Relaxed crystal structures

CaNi3Se4 (R-3m), relaxed in r2SCAN:
{"group": "R-3m", "cell": {"a": 3.747, "c": 39.295}, "sites": [["Ca", "3a", 0, 0, 0], ["Ni", "3b", 0, 0, 0.5], ["Ni", "6c", 0, 0, 0.0771], ["Se", "6c", 0, 0, 0.1354], ["Se", "6c", 0, 0, 0.3832]]}

CaNi3Se4 (Pm-3n), relaxed in r2SCAN:
{"group": "Pm-3n", "cell": {"a": 6.722}, "sites": [["Ca", "2a", 0, 0, 0], ["Ni", "6c", 0.25, 0, 0.5], ["Se", "8e", 0.25, 0.25, 0.25]]}

NiSe (P42/mmc), relaxed in r2SCAN:
{"group": "P4_2/mmc", "cell": {"a": 3.496, "c": 6.06}, "sites": [["Ni", "2c", 0, 0.5, 0], ["Se", "2e", 0, 0, 0.25]]}

CaNi3Se4 (R-3m), relaxed in r2SCAN:
{"group": "R-3m", "cell": {"a": 3.801, "c": 35.271}, "sites": [["Ca", "3a", 0, 0, 0], ["Ni", "3b", 0, 0, 0.5], ["Ni", "6c", 0, 0, 0.4227], ["Se", "6c", 0, 0, 0.2803], ["Se", "6c", 0, 0, 0.1292]]}

CaNi3Se4 (P-6m2), relaxed in r2SCAN:
{"group": "P-6m2", "cell": {"a": 3.811, "c": 116.606}, "sites": [["Ni", "2g", 0, 0, 0.0115], ["Ni", "2g", 0, 0, 0.0344], ["Ni", "2g", 0, 0, 0.0571], ["Ni", "2g", 0, 0, 0.0801], ["Ni", "2g", 0, 0, 0.103], ["Ni", "2g", 0, 0, 0.126], ["Ni", "2g", 0, 0, 0.1488], ["Ni", "2g", 0, 0, 0.1716], ["Ni", "2g", 0, 0, 0.1945], ["Ni", "2g", 0, 0, 0.2173], ["Ni", "2g", 0, 0, 0.2401], ["Ni", "2g", 0, 0, 0.263], ["Ni", "2g", 0, 0, 0.2858], ["Ni", "2g", 0, 0, 0.3087], ["Ni", "2g", 0, 0, 0.332], ["Se", "1c", "1/3", "2/3", 0], ["Se", "2i", "2/3", "1/3", 0.023], ["Se", "2h", "1/3", "2/3", 0.0458], ["Se", "2i", "2/3", "1/3", 0.0685], ["Se", "2h", "1/3", "2/3", 0.0916], ["Se", "2i", "2/3", "1/3", 0.1146], ["Se", "2h", "1/3", "2/3", 0.1374], ["Se", "2i", "2/3", "1/3", 0.1602], ["Se", "2h", "1/3", "2/3", 0.183], ["Se", "2i", "2/3", "1/3", 0.2059], ["Se", "2h", "1/3", "2/3", 0.2287], ["Se", "2i", "2/3", "1/3", 0.2516], ["Se", "2h", "1/3", "2/3", 0.2744], ["Se", "2i", "2/3", "1/3", 0.2972], ["Se", "2h", "1/3", "2/3", 0.32], ["Se", "2i", "2/3", "1/3", 0.3429], ["Ca", "2h", "1/3", "2/3", 0.3589], ["Se", "2g", 0, 0, 0.3746], ["Ca", "2i", "2/3", "1/3", 0.3902], ["Se", "2h", "1/3", "2/3", 0.4059], ["Ca", "2g", 0, 0, 0.4215], ["Se", "2i", "2/3", "1/3", 0.4372], ["Ca", "2h", "1/3", "2/3", 0.4528], ["Se", "2g", 0, 0, 0.4685], ["Ca", "2i", "2/3", "1/3", 0.4841], ["Se", "1d", "1/3", "2/3", 0.5]]}

CaNi3Se4 (Pmma), relaxed in r2SCAN:
{"group": "Pmma", "cell": {"a": 5.7, "b": 43.31, "c": 6.184}, "sites": [["Ni", "2a", 0, 0, 0], ["Ni", "4h", 0, 0.0424, 0.5], ["Ni", "4g", 0, 0.085, 0], ["Ni", "4h", 0, 0.1273, 0.5], ["Ni", "4g", 0, 0.17, 0], ["Ni", "4h", 0, 0.2119, 0.5], ["Ni", "4g", 0, 0.2554, 0], ["Ni", "4h", 0, 0.2919, 0.5], ["Se", "2e", 0.25, 0, 0.3345], ["Se", "4k", 0.25, 0.0425, 0.8345], ["Se", "4k", 0.25, 0.0849, 0.3345], ["Se", "4k", 0.25, 0.1274, 0.8346], ["Se", "4k", 0.25, 0.1697, 0.3338], ["Se", "4k", 0.25, 0.2126, 0.8343], ["Se", "4k", 0.25, 0.2535, 0.3311], ["Se", "4k", 0.25, 0.2972, 0.8113], ["Ca", "4k", 0.25, 0.3645, 0.7578], ["Se", "4k", 0.25, 0.3612, 0.2665], ["Ca", "4k", 0.25, 0.4309, 0.2553], ["Se", "4k", 0.25, 0.4318, 0.7554], ["Ca", "2f", 0.25, 0.5, 0.7527], ["Se", "2f", 0.25, 0.5, 0.253]]}

CaNi3Se4 (Cmcm), relaxed in r2SCAN:
{"group": "Cmcm", "cell": {"a": 3.797, "b": 137.602, "c": 5.662}, "sites": [["Ni", "4a", 0, 0, 0], ["Ni", "8f", 0, 0.5226, 0], ["Ni", "8f", 0, 0.0452, 0], ["Ni", "8f", 0, 0.5678, 0], ["Ni", "8f", 0, 0.0904, 0.0001], ["Ni", "8f", 0, 0.613, -0.0008], ["Ni", "8f", 0, 0.1356, 0.0035], ["Ni", "8f", 0, 0.6581, -0.0111], ["Se", "4c", 0, 0.8495, 0.25], ["Se", "4c", 0, 0.3718, 0.25], ["Se", "4c", 0, 0.8945, 0.25], ["Se", "4c", 0, 0.4171, 0.25], ["Se", "4c", 0, 0.9397, 0.25], ["Se", "4c", 0, 0.4623, 0.25], ["Se", "4c", 0, 0.9849, 0.25], ["Se", "4c", 0, 0.5075, 0.25], ["Se", "4c", 0, 0.0301, 0.25], ["Se", "4c", 0, 0.5527, 0.25], ["Se", "4c", 0, 0.0753, 0.25], ["Se", "4c", 0, 0.5979, 0.25], ["Se", "4c", 0, 0.1204, 0.25], ["Se", "4c", 0, 0.6431, 0.25], ["Se", "4c", 0, 0.1641, 0.25], ["Ca", "4c", 0, 0.6793, 0.25], ["Se", "4c", 0, 0.1946, 0.25], ["Ca", "4c", 0, 0.7103, 0.25], ["Se", "4c", 0, 0.2262, 0.25], ["Ca", "4c", 0, 0.7422, 0.25], ["Se", "4c", 0, 0.2582, 0.25], ["Ca", "4c", 0, 0.7744, 0.25], ["Se", "4c", 0, 0.2907, 0.25], ["Ca", "4c", 0, 0.8073, 0.25], ["Se", "4c", 0, 0.3241, 0.25]]}

CaNi3Se4 (P2/m), relaxed in r2SCAN:
{"group": "P2/m", "cell": {"a": 8.431, "b": 3.822, "c": 46.186, "beta": 89.94}, "sites": [["Ni", "1a", 0, 0, 0], ["Ni", "1e", 0.5, 0.5, 0], ["Se", "2n", 0.2016, 0.5, 0.0075], ["Ni", "2n", 0.7135, 0.5, 0.0444], ["Ni", "2m", 0.2133, 0, 0.0443], ["Se", "2m", 0.9148, 0, 0.0518], ["Se", "2m", 0.5118, 0, 0.0368], ["Ni", "2m", 0.4265, 0, 0.0887], ["Ni", "2n", 0.9264, 0.5, 0.0887], ["Se", "2n", 0.6281, 0.5, 0.0963], ["Se", "2n", 0.225, 0.5, 0.0811], ["Ni", "2n", 0.14, 0.5, 0.1329], ["Ni", "2m", 0.6402, 0, 0.133], ["Se", "2m", 0.3419, 0, 0.1405], ["Se", "2m", 0.9382, 0, 0.1254], ["Ni", "2m", 0.8524, 0, 0.1773], ["Ni", "2n", 0.354, 0.5, 0.1774], ["Se", "2n", 0.0547, 0.5, 0.1845], ["Se", "2n", 0.6519, 0.5, 0.1701], ["Ni", "2n", 0.5711, 0.5, 0.2221], ["Ni", "2m", 0.0624, 0, 0.2211], ["Se", "2m", 0.7674, 0, 0.2296], ["Se", "2m", 0.3681, 0, 0.214], ["Ni", "2m", 0.2784, 0, 0.2639], ["Ni", "2n", 0.7804, 0.5, 0.2677], ["Se", "2n", 0.4851, 0.5, 0.2755], ["Se", "2n", 0.0737, 0.5, 0.257], ["Ni", "2n", 0.0103, 0.5, 0.3121], ["Ni", "2m", 0.4948, 0, 0.3107], ["Se", "2m", 0.197, 0, 0.3129], ["Se", "2m", 0.7902, 0, 0.3052], ["Se", "2n", 0.9997, 0.5, 0.371], ["Se", "2n", 0.5019, 0.5, 0.364], ["Ca", "2m", 0.2517, 0, 0.3724], ["Ca", "2m", 0.7539, 0, 0.3686], ["Ca", "2n", 0.9991, 0.5, 0.4349], ["Ca", "2n", 0.5018, 0.5, 0.4342], ["Se", "2m", 0.252, 0, 0.4358], ["Se", "2m", 0.7488, 0, 0.4346], ["Se", "1f", 0, 0.5, 0.5], ["Se", "1h", 0.5, 0.5, 0.5], ["Ca", "2m", 0.2509, 0, 0.5004]]}

CaNi3Se4 (Imm2), relaxed in r2SCAN:
{"group": "Imm2", "cell": {"a": 3.819, "b": 125.711, "c": 6.222}, "sites": [["Ni", "4d", 0, 0.011, 0.3258], ["Ni", "4d", 0, 0.511, 0.3258], ["Ni", "4d", 0, 0.0329, 0.326], ["Ni", "4d", 0, 0.5329, 0.326], ["Ni", "4d", 0, 0.0546, 0.3263], ["Ni", "4d", 0, 0.5546, 0.3263], ["Ni", "4d", 0, 0.0763, 0.3261], ["Ni", "4d", 0, 0.5763, 0.3261], ["Ni", "4d", 0, 0.0981, 0.3265], ["Ni", "4d", 0, 0.5981, 0.3263], ["Ni", "4d", 0, 0.1199, 0.3248], ["Ni", "4d", 0, 0.6198, 0.3265], ["Ni", "4d", 0, 0.1422, 0.3333], ["Ni", "4d", 0, 0.6413, 0.3239], ["Ni", "4d", 0, 0.662, 0.3265], ["Se", "2a", 0, 0, 0.6606], ["Se", "2b", 0, 0.5, 0.6606], ["Se", "4d", 0, 0.022, -0.0094], ["Se", "4d", 0, 0.522, -0.0094], ["Se", "4d", 0, 0.0437, 0.6616], ["Se", "4d", 0, 0.5437, 0.6616], ["Se", "4d", 0, 0.0654, -0.0092], ["Se", "4d", 0, 0.5654, -0.0092], ["Se", "4d", 0, 0.0872, 0.6617], ["Se", "4d", 0, 0.5872, 0.6617], ["Se", "4d", 0, 0.1089, -0.0091], ["Se", "4d", 0, 0.6089, -0.0094], ["Se", "4d", 0, 0.1306, 0.6583], ["Se", "4d", 0, 0.6307, 0.6648], ["Se", "4d", 0, 0.1516, -0.005], ["Se", "4d", 0, 0.6535, 0.9743], ["Ca", "4d", 0, 0.171, 0.2986], ["Se", "4d", 0, 0.1742, 0.7747], ["Se", "4d", 0, 0.6889, 0.7837], ["Ca", "4d", 0, 0.6907, 0.2879], ["Ca", "4d", 0, 0.2065, 0.2859], ["Se", "4d", 0, 0.2075, 0.7854], ["Se", "4d", 0, 0.7239, 0.7856], ["Ca", "4d", 0, 0.7245, 0.2856], ["Ca", "4d", 0, 0.2412, 0.2856], ["Se", "4d", 0, 0.2416, 0.7856]]}

CaNi3Se4 (C2/m), relaxed in r2SCAN:
{"group": "C2/m", "cell": {"a": 28.038, "b": 3.708, "c": 6.301, "beta": 107.88}, "sites": [["Ni", "2a", 0, 0, 0], ["Ni", "2d", 0, 0.5, 0.5], ["Ni", "4i", 0.5996, 0, 0.6303], ["Ni", "4i", 0.725, 0, 0.6505], ["Ca", "4i", 0.1317, 0, 0.1755], ["Se", "4i", 0.0515, 0, 0.7401], ["Se", "4i", 0.5523, 0, 0.2308], ["Se", "4i", 0.1613, 0, 0.6639], ["Se", "4i", 0.7146, 0, 0.2497]]}

CaNi3Se4 (P21/c), relaxed in r2SCAN:
{"group": "P2_1/c", "cell": {"a": 36.145, "b": 5.861, "c": 5.694, "beta": 90.18}, "sites": [["Ca", "4e", 0.0421, 0.0009, 0.2509], ["Ca", "4e", 0.1224, -0.0016, 0.7533], ["Ni", "4e", 0.2228, 0.218, 0.0337], ["Ni", "4e", 0.2512, 0.7112, 0.5082], ["Ni", "4e", 0.3237, 0.2099, 0.2209], ["Ni", "4e", 0.3589, 0.7108, 0.6947], ["Ni", "4e", 0.4291, 0.212, 0.4159], ["Ni", "4e", 0.465, 0.7118, 0.89], ["Se", "4e", 0.0409, -0.0009, 0.7508], ["Se", "4e", 0.1258, 0.0025, 0.2529], ["Se", "4e", 0.2075, 0.5509, 0.2405], ["Se", "4e", 0.263, 0.0609, 0.3102], ["Se", "4e", 0.314, 0.5711, 0.4157], ["Se", "4e", 0.3682, 0.0724, 0.5019], ["Se", "4e", 0.4201, 0.5717, 0.61], ["Se", "4e", 0.474, 0.0718, 0.6953]]}
